Relaxed crystal structures

GdMo16O44 (R-3), relaxed in r2SCAN:
{"group": "R-3", "cell": {"a": 10.849, "c": 27.51}, "sites": [["Gd", "3a", 0, 0, 0], ["Mo", "6c", 0, 0, 0.147], ["Mo", "6c", 0, 0, 0.3828], ["Mo", "18f", 0.0175, 0.4668, 0.1275], ["Mo", "18f", 0.0531, 0.5495, 0.3812], ["O", "6c", 0, 0, 0.0838], ["O", "18f", 0.0188, 0.8554, 0.1677], ["O", "18f", 0.0212, 0.3994, 0.4171], ["O", "18f", 0.0292, 0.2261, 0.973], ["O", "18f", 0.0383, 0.2291, 0.2492], ["O", "18f", 0.0432, 0.7776, 0.5004], ["O", "18f", 0.0614, 0.1628, 0.4197], ["O", "18f", 0.0692, 0.1679, 0.6648]]}
